Relaxed structures: amorphous Ni61Au22P17

A learned potential made each cell by melting and quenching, and DFT then relaxed it at 0 K.

A cell of the glass, with its volume free (Au21Ni60P17), relaxed in r2SCAN:
98
Lattice="10.6876 0 0 0 10.6876 0 0 0 10.6876" pbc="T T T"
Au 7.188 2.964 0.193
Au 2.779 8.557 0.215
Au 9.639 9.471 0.165
Ni 4.55 3.906 0.488
P 2.509 0.191 0.779
Au 7.38 0.334 0.891
Au 6.687 5.532 0.993
Ni 2.373 2.524 1.128
P 0.208 2.917 1.133
Ni 0.494 0.722 1.226
Ni 9.505 4.657 1.368
Ni 4.13 6.228 1.622
Au 4.87 9.975 1.61
Au 7.284 8.409 1.724
Au 1.432 6.797 1.834
Ni 9.08 2.14 1.973
Au 5.398 1.987 2.086
P 3.238 4.232 2.196
Ni 0.831 9.25 2.159
Ni 9.576 7.361 2.342
Ni 1.086 4.391 2.456
Ni 9.244 10.328 2.678
Ni 2.607 0.192 2.946
Ni 7.536 3.778 2.876
Ni 3.403 8.278 2.922
Ni 5.244 4.525 3.017
Ni 0.786 2.087 3.207
P 8.918 5.479 3.255
Ni 7.015 6.43 3.402
Ni 7.351 1.159 3.555
Ni 3.417 2.485 3.579
Ni 2.786 5.811 3.731
P 4.82 6.605 3.743
Ni 5.632 8.623 3.807
P 10.167 8.756 3.908
P 9.501 1.5 3.975
Ni 4.858 0.331 4.206
Ni 0.261 6.084 4.169
Ni 9.714 3.808 4.343
Ni 1.533 8.151 4.347
Ni 0.579 10.604 4.284
Ni 5.655 2.7 4.615
Ni 8.104 8.295 4.553
P 3.219 9.599 4.716
P 6.804 10.136 4.748
Au 1.727 3.835 4.894
Ni 7.013 4.519 5.132
Ni 4.499 4.861 5.262
Ni 8.947 10.515 5.258
Ni 2.549 0.895 5.441
Ni 8.862 6.016 5.431
Ni 8.131 2.315 5.574
Ni 6.164 6.889 5.621
Ni 3.641 7.178 5.632
Ni 0.049 2.018 5.651
P 3.794 2.695 5.855
P 1.506 6.744 6.049
Ni 10.331 8.04 6.011
Ni 4.822 9.324 6.239
Ni 0.186 4.932 6.518
Au 6.066 1.159 6.564
P 8.766 4.111 6.551
Ni 2.26 8.964 6.59
P 8.111 7.592 6.725
Ni 7.212 9.527 6.797
Au 0.382 10.61 6.945
Ni 2.854 5.122 7.093
Ni 1.869 2.607 7.173
Ni 5.276 3.719 7.177
P 4.933 5.96 7.218
Ni 7.272 5.512 7.416
Au 8.585 0.735 7.829
Ni 10.123 2.943 7.822
Ni 3.933 1.675 7.879
Ni 9.525 6.434 7.886
Ni 6.123 7.697 7.936
Ni 7.453 3.077 8.058
Ni 3.656 7.623 8.119
Ni 1.214 6.486 8.212
Ni 9.205 8.882 8.152
P 5.453 9.789 8.332
P 1.154 4.257 8.414
Ni 3.398 10.057 8.592
Au 0.988 8.897 8.929
Ni 6.181 1.04 9.186
Au 1.555 1.073 9.239
P 5.146 2.985 9.236
Ni 5.619 5.183 9.197
Ni 2.897 3.362 9.405
Ni 7.263 9.582 9.457
Au 8.943 4.568 9.554
Au 7.893 7.137 9.802
Au 3.119 5.888 9.97
Au 9.607 1.691 10.072
Ni 4.054 1.268 10.419
Au 10.473 6.812 10.431
Au 5.301 7.705 10.449
Ni 0.943 4.513 10.562

A cell of the glass, with its volume free (Au23Ni62P17), relaxed in r2SCAN:
102
Lattice="10.8662 0 0 0 10.8662 0 0 0 10.8662" pbc="T T T"
Au 7.957 4.393 0.099
Au 9.205 10.517 0.101
Au 2.731 4.115 0.257
Au 9.851 2.361 0.63
Au 2.931 1.305 0.774
P 9.254 7.497 0.758
Ni 0.591 7.235 0.902
Ni 3.247 9.603 0.858
Ni 3.287 6.943 1.199
Ni 7.367 8.622 1.175
P 5.702 6.594 1.297
Au 10.435 4.941 1.432
P 5.322 10.051 1.473
Au 7.685 1.166 1.836
Ni 4.561 4.818 1.752
Ni 5.192 1.318 1.911
Ni 7.826 6.207 1.944
Au 0.473 0.098 2.037
Au 1.161 2.797 2.258
Au 6.694 3.632 2.459
Ni 2.011 5.22 2.521
Ni 1.842 8.691 2.514
Ni 5.003 8.226 2.558
Ni 9.909 7.429 2.908
Au 8.818 9.857 2.963
Ni 3.761 10.339 3.086
Ni 3.562 2.723 3.185
Au 9.349 2.855 3.364
P 1.157 6.936 3.53
Ni 6.279 10.359 3.538
Ni 5.758 5.957 3.588
Ni 7.169 7.966 3.577
P 3.825 4.829 3.812
Ni 3.39 6.967 3.773
Ni 10.503 5.256 4.011
P 4.893 1.201 4.096
P 8.436 6.223 4.104
Au 1.979 0.785 4.307
Ni 7.054 1.815 4.45
Au 0.122 9.529 4.457
Ni 0.734 3.118 4.705
Ni 5.299 3.565 4.784
Ni 7.588 4.347 4.822
Ni 2.542 8.883 4.898
Ni 2.022 5.374 5.045
Ni 10.479 1.09 5.249
Ni 8.928 8.069 5.276
P 6.452 8.934 5.333
Ni 4.537 10.25 5.408
Ni 0.353 7.139 5.582
Ni 6.869 6.625 5.767
Ni 4.654 7.845 5.752
Au 2.949 2.911 5.913
Ni 9.409 3.205 5.926
P 8.453 1.247 5.995
Ni 4.367 5.531 5.976
Ni 9.213 5.651 6.097
Ni 5.074 1.61 6.181
P 0.293 4.644 6.163
Ni 6.805 10.833 6.297
Ni 9.355 10.156 6.485
P 6.328 4.685 6.58
Ni 2.617 0.378 6.844
Ni 2.423 7.075 6.896
P 3.235 9.133 6.952
Ni 0.99 9.169 6.973
Ni 7.11 2.686 7.08
P 0.427 0.411 7.183
Ni 7.542 8.583 7.219
Ni 0.693 2.604 7.255
P 9.846 7.998 7.424
Ni 2.085 4.67 7.555
Ni 4.682 3.775 7.742
Ni 0.047 6.02 7.842
Ni 5.254 9.513 7.76
Ni 9.463 1.403 7.943
Ni 8.285 6.484 8.086
Ni 5.796 6.915 8.081
P 3.808 5.847 8.169
Au 9.04 4.009 8.33
Au 5.401 1.152 8.602
Ni 7.778 10.531 8.574
Ni 10.297 9.987 8.682
Au 2.866 2.405 8.826
Ni 6.631 4.745 8.753
Ni 3.651 7.968 8.873
Ni 0.423 7.883 9.207
P 6.633 8.696 9.29
Au 3.174 10.511 9.346
Au 0.516 4.016 9.635
Ni 2.082 6.136 9.59
Ni 8.786 8.362 9.631
Au 0.683 1.092 9.819
Au 7.701 1.935 9.771
Ni 9.735 6.111 10.054
Ni 4.686 5.774 10.184
Ni 7.045 6.739 10.353
Au 5.317 3.146 10.649
P 2.244 8.06 10.555
Ni 6.451 10.536 10.602
Ni 5.126 8.318 10.819
Ni 0.809 9.59 10.828

A cell of the glass, with its volume free (Au21Ni60P17), relaxed in r2SCAN:
98
Lattice="10.7022 0 0 0 10.7022 0 0 0 10.7022" pbc="T T T"
Ni 4.245 5.421 0.034
Au 0.897 0.689 0.085
Au 1.187 8.154 0.087
Ni 9.268 7.841 0.565
P 0.547 3.888 0.692
Ni 6.545 4.676 0.676
Ni 9.005 3.986 0.753
Au 6.179 7.622 0.782
Au 8.031 10.007 0.816
Au 3.174 10.056 0.936
Au 3.294 3.062 1.008
Ni 10.577 5.943 0.985
P 7.307 2.631 1.193
Au 5.734 0.723 1.516
Ni 9.247 1.565 1.544
Au 3.473 7.407 1.5
Ni 2.054 5.188 1.676
Ni 8.111 6.102 1.765
Au 10.539 9.82 2.07
Ni 4.385 5.335 2.504
Au 0.955 2.239 2.568
Ni 5.61 3.267 2.609
Ni 1.148 7.299 2.643
P 9.646 7.273 2.716
P 6.481 5.396 2.974
Au 4.978 9.19 2.969
Au 3.549 1.057 3.065
Ni 7.591 1.885 3.324
Au 9.413 3.745 3.286
Au 7.665 9.986 3.438
Ni 3.014 3.539 3.714
Au 2.04 9.486 3.78
Ni 9.989 0.778 3.943
P 2 5.46 3.878
Ni 10.575 5.82 4.058
Ni 8.16 6.381 4.184
Ni 5.83 7.108 4.164
Ni 3.336 7.16 4.182
Ni 9.738 8.68 4.339
Ni 7.022 4.026 4.621
P 5.009 2.795 4.658
Ni 4.742 4.977 4.897
Ni 1.872 1.295 4.968
Ni 0.971 3.768 5.204
Ni 1.084 7.453 5.237
Ni 8.931 2.469 5.404
Ni 4.659 9.04 5.533
P 6.355 10.398 5.47
Ni 4.393 0.859 5.625
Ni 6.648 1.807 5.647
Ni 7.367 8.434 5.581
Ni 9.319 4.8 5.72
Ni 8.629 0.016 5.805
P 10.674 1.42 5.958
Ni 2.647 5.539 6.025
P 4.572 6.856 6.035
Ni 0.573 9.913 5.984
Ni 3.405 3.111 6.133
Ni 9.465 7.094 6.156
Ni 6.741 5.983 6.289
P 2.719 10.317 6.286
P 7.779 3.777 6.811
Ni 2.8 8.053 6.856
Ni 5.625 3.918 7.048
Ni 0.463 5.688 7.202
P 0.583 7.997 7.285
Ni 1.86 1.62 7.374
Ni 10.416 3.218 7.357
P 1.783 3.949 7.398
Ni 9.321 9.085 7.441
P 7.751 7.493 7.523
Ni 6.849 10.033 7.549
Ni 8.146 1.708 7.606
Ni 5.623 7.952 7.647
Ni 4.175 10.037 7.786
Ni 10.425 0.563 7.931
Ni 8.65 5.522 7.926
Au 5.511 1.556 8.032
Ni 4.299 5.889 8.001
Ni 1.617 9.707 8.377
Ni 3.599 3.519 8.595
P 8.517 10.633 8.842
Ni 7.43 3.699 9.032
Ni 10.148 7.211 8.981
P 5.433 4.495 9.238
Ni 6.695 6.284 9.302
Au 3.636 8.002 9.408
Ni 7.782 8.537 9.395
Au 3.288 1.108 9.533
Ni 10.331 4.752 9.451
Au 2.005 5.752 9.514
Ni 1.436 3.046 9.566
Au 9.665 2.272 9.673
Ni 10.117 9.616 9.767
Au 5.569 9.908 9.915
Ni 7.327 1.329 10.026
P 8.625 5.889 10.297
Ni 5.431 2.707 10.441

A cell of the glass, with its volume free (Au23Ni62P17), relaxed in r2SCAN:
102
Lattice="10.8765 0 0 0 10.8765 0 0 0 10.8765" pbc="T T T"
P 4.276 9.77 0.1
Ni 2.464 8.394 0.171
Ni 6.844 1.212 0.349
Ni 10.474 10.37 0.278
P 5.343 2.811 0.4
Ni 0.092 6.307 0.797
P 8.889 1.971 0.874
Ni 9.68 4.049 0.867
Au 2.383 5.123 1.055
Ni 9.059 8.39 1.064
P 1.567 1.344 1.173
Ni 3.281 2.657 1.162
P 0.335 8.478 1.202
Ni 7.277 3.553 1.286
Ni 4.976 4.645 1.424
Ni 6.166 9.686 1.356
Ni 8.38 6.019 1.499
Ni 6.014 7.06 1.481
Ni 8.418 10.773 1.585
Ni 3.857 0.302 1.742
Ni 1.529 10.099 1.979
Ni 10.502 1.119 2.137
Ni 3.983 8.687 2.05
Ni 0.936 3.345 2.226
Ni 1.857 7.481 2.336
Ni 5.403 2.023 2.498
P 6.695 5.241 2.574
P 10.285 5.024 2.654
P 6.683 0.334 2.823
Ni 3.881 6.213 2.905
Ni 10.293 7.162 2.965
Ni 10.094 9.7 2.997
Ni 9.483 3.037 3.08
Ni 2.043 1.305 3.261
Au 7.808 8.221 3.292
Au 3.6 3.723 3.543
P 5.32 7.664 3.538
P 3.085 10.222 3.565
Ni 1.35 5.47 3.651
Ni 8.557 0.865 3.88
Ni 8.455 5.555 3.91
Ni 5.296 9.818 3.934
Au 7.111 3.27 4.028
Ni 3.167 8.139 4.335
P 1.076 7.486 4.436
Ni 10.872 1.092 4.501
Ni 5.893 5.718 4.549
Ni 1.174 9.712 4.607
Ni 6.309 1.042 4.899
Au 1.299 3.225 4.945
Au 3.819 1.293 5.062
Ni 10.008 8.129 5.175
P 9.859 10.264 5.161
Ni 7.734 9.865 5.347
Au 9.381 2.843 5.641
Au 3.418 5.785 5.646
Au 10.296 5.471 5.682
Ni 5.205 7.898 5.739
Au 7.723 7.22 5.943
Au 5.221 3.484 6.065
Ni 7.593 4.64 6.24
Au 3.154 9.625 6.368
Ni 1.448 7.397 6.541
Ni 5.584 10.167 6.636
Au 1.474 0.975 6.689
P 7.207 0.62 6.835
Ni 0.016 9.533 7.013
Ni 9.325 0.455 7.06
Ni 5.678 5.888 7.181
Au 1.454 4.6 7.283
Ni 7.796 2.472 7.719
Au 4.269 1.446 7.765
Au 9.895 7.234 7.795
Ni 3.781 7.357 7.81
Ni 7.741 9.395 7.787
P 5.72 8.31 7.871
Ni 9.269 4.738 8.011
Au 10.488 2.527 8.127
Au 3.916 4.47 8.446
P 7.133 4.663 8.38
Ni 7.33 6.973 8.61
Au 1.916 9.183 8.664
Ni 4.373 9.906 8.801
Ni 6.46 0.437 8.868
P 9.599 9.853 8.93
Ni 0.398 0.291 8.975
Ni 5.92 2.985 9.219
Au 1.737 6.578 9.2
Au 2.267 2.371 9.374
Ni 8.816 0.984 9.659
Ni 8.321 3.409 9.918
Au 0.369 4.449 9.886
Ni 10.705 8.232 9.963
Ni 9.156 6.017 10.067
Ni 5.8 8.416 10.078
Ni 4.483 1.074 10.312
Ni 7.854 9.692 10.276
Ni 6.67 5.311 10.432
Au 4.238 6.438 10.444
Ni 2.257 10.869 10.559
Ni 10.866 2.033 10.743
P 7.589 7.389 10.747

A cell of the glass, with its volume free (Au21Ni60P17), relaxed in r2SCAN:
98
Lattice="10.7215 0 0 0 10.7215 0 0 0 10.7215" pbc="T T T"
Ni 10.129 1.444 0.173
Au 7.227 1.535 0.31
Au 6.317 9.51 0.459
P 0.779 5.759 0.623
Au 6.382 6.521 0.55
Au 5.209 3.791 0.69
P 8.953 3.246 0.837
Au 2.225 2.186 0.856
Ni 9.171 5.905 0.913
Au 2.947 9.806 0.907
Ni 0.286 3.741 1.007
P 9.728 8.142 0.97
Ni 2.64 4.853 1.105
Ni 8.95 10.14 1.333
Au 3.882 7.112 1.501
Ni 1.199 7.722 1.5
Au 4.621 1.183 1.761
Au 0.678 0.219 2.072
Ni 7.957 8.028 2.321
Ni 8.951 1.671 2.384
Ni 6.849 0.231 2.548
Ni 9.205 4.154 2.818
Ni 0.681 5.509 2.808
Au 4.751 9.359 2.886
Au 3.641 3.494 2.994
Au 6.955 5.708 3.01
Ni 0.636 2.685 3.082
Ni 10.297 8.732 3.112
Au 6.482 2.976 3.151
P 8.467 9.94 3.495
Ni 2.999 5.938 3.583
P 1.345 7.479 3.712
Ni 2.192 9.479 3.652
Ni 2.447 1.226 3.797
Ni 5.105 7.116 3.993
Au 9.349 6.426 4.151
P 9.544 2.581 4.283
Ni 10.18 0.344 4.378
Au 5.248 0.878 4.641
Ni 7.834 1.102 4.582
Ni 1.724 4.151 4.589
Ni 6.672 9.437 4.665
Ni 5.099 4.812 4.778
Ni 7.89 4.386 4.99
Ni 2.953 7.658 5.312
P 1.445 0.138 5.41
Ni 10.216 4.344 5.534
Ni 0.923 6.275 5.519
Ni 0.7 8.816 5.532
Ni 0.673 2.186 5.571
P 4.911 8.52 5.574
Au 3.498 2.626 5.688
Au 8.885 8.621 5.673
P 3.155 5.369 5.769
Ni 6.279 2.91 5.949
Ni 3.466 10.226 5.878
Ni 8.962 2.296 6.325
P 6.544 5.153 6.481
Ni 4.92 6.611 6.614
Ni 7.994 0.028 6.824
Ni 10.409 0.244 6.869
Ni 1.703 3.972 7.101
Ni 5.729 9.773 7.069
Ni 2.148 1.184 7.306
Ni 4.559 4.298 7.296
P 0.81 7.561 7.337
Ni 4.898 1.397 7.436
Ni 7.854 6.972 7.436
P 10.368 3.462 7.54
P 7.153 1.882 7.56
Ni 2.476 6.255 7.645
Ni 3.581 8.471 7.566
Ni 8.21 4.242 7.651
Ni 10.351 5.741 7.722
Ni 1.43 9.573 7.916
Ni 9.822 8.668 8.113
P 7.598 9.091 8.176
P 3.631 10.506 8.218
Ni 9.034 1.921 8.726
Ni 6.339 5.435 8.656
Ni 6.617 0.287 8.92
P 10.711 0.305 8.997
Ni 0.787 2.433 9.044
Ni 5.995 2.924 9.029
Au 5.543 7.891 9.014
Au 3.313 2.91 9.08
P 8.572 5.863 9.217
Ni 1.479 4.865 9.505
Ni 9.847 4.16 9.642
Ni 2.081 0.444 9.68
Au 3.999 5.584 9.677
Ni 8.759 10.313 9.673
Au 2.363 7.854 9.788
Ni 4.547 0.725 9.946
Ni 10.562 7.004 9.854
Ni 8.218 7.874 9.995
Ni 7.529 4.263 10.38
Ni 0.313 9.487 10.527

A cell of the glass, with its volume free (Au23Ni62P17), relaxed in r2SCAN:
102
Lattice="10.8964 0 0 0 10.8964 0 0 0 10.8964" pbc="T T T"
Ni 7.017 6.318 0.012
Au 7.456 8.857 0.171
Au 7.411 0.796 0.423
Ni 2.941 2.304 0.42
Ni 5.138 10.079 0.368
Ni 9.164 5.124 0.645
Ni 4.809 7.593 0.802
Ni 0.095 1.336 0.865
Ni 0.735 3.661 0.975
Ni 4.936 5.015 1.096
Ni 2.329 8.173 1.08
Ni 6.299 2.998 1.446
Au 2.302 5.617 1.359
Au 0.372 9.75 1.437
Ni 2.703 0.024 1.456
Au 10.674 7.002 1.507
Au 9.044 2.795 1.662
P 7.213 4.923 1.666
Ni 4.823 1.141 1.823
P 3.955 9.229 2.004
P 1.727 2.099 2.241
Ni 3.596 3.378 2.532
Ni 6.043 6.492 2.645
Au 6.492 10.196 2.63
Au 9.147 0.159 2.701
Au 8.206 7.896 2.65
Ni 3.587 7.411 3.144
Au 10.78 4.735 3.194
P 4.237 5.351 3.249
Ni 0.759 0.573 3.338
Ni 7.28 1.851 3.501
Ni 8.294 5.296 3.503
P 5.117 2.256 3.646
Ni 6.094 4.204 3.641
Ni 2.424 9.579 3.667
Ni 3.238 1.153 3.78
Au 10.588 8.66 3.82
Ni 2.228 5.398 4.003
Ni 9.82 2.378 4.162
Ni 1.405 2.832 4.241
Au 5.78 8.239 4.401
P 1.949 7.542 4.57
Ni 5.56 0.488 4.814
P 8.039 3.437 4.811
Ni 3.755 3.63 5.108
Ni 4.853 5.959 5.266
Ni 0.214 6.556 5.271
Au 8.652 7.153 5.329
Au 7.73 9.823 5.337
Au 10.158 0 5.375
P 3.574 10.477 5.35
Ni 9.653 4.594 5.631
Ni 1.697 0.642 5.659
Ni 6.062 2.788 5.679
Ni 3.603 8.329 5.813
Ni 8.096 1.484 5.913
Ni 1.218 9.092 5.937
Ni 1.078 4.381 5.952
Ni 7.168 5.057 5.995
Ni 2.506 6.165 6.234
Ni 3.931 1.469 6.515
Ni 10.603 2.324 6.467
P 1.955 2.534 6.566
Ni 5.327 9.86 6.654
P 5.192 4.444 6.818
P 6.278 0.941 7.004
Au 6.386 7.454 6.973
Au 10.14 8.315 7.502
Ni 3.22 4.015 7.576
Ni 10.801 5.784 7.608
Ni 2.879 10.337 7.575
Ni 8.857 3.925 7.761
Ni 8.448 6.366 7.833
Ni 4.228 6.31 7.929
Ni 2.038 7.845 7.902
Au 0.332 10.843 7.869
P 4.083 8.588 7.988
Ni 5.423 2.605 8.087
Ni 0.787 3.545 8.239
Au 7.651 9.591 8.325
Au 8.876 1.418 8.362
P 1.934 5.662 8.359
Ni 6.438 5.21 8.468
Ni 5.242 0.003 8.8
Ni 2.892 1.895 8.789
P 9.412 5.231 9.363
Ni 5.596 8.132 9.416
Ni 4.622 3.975 9.822
Au 7.293 3.238 9.882
Au 0.706 8.438 9.943
Ni 3.277 9.2 9.908
P 1.051 2.363 10.035
Ni 9.941 3.194 10.031
Ni 2.342 4.258 9.999
P 5.059 6.065 10.034
Ni 2.957 6.76 10.031
Ni 9.224 7.279 10.039
Ni 1.482 0.166 10.086
Ni 0.462 5.791 10.141
Au 9.632 10.41 10.214
P 3.622 0.419 10.273
Ni 5.223 1.806 10.443
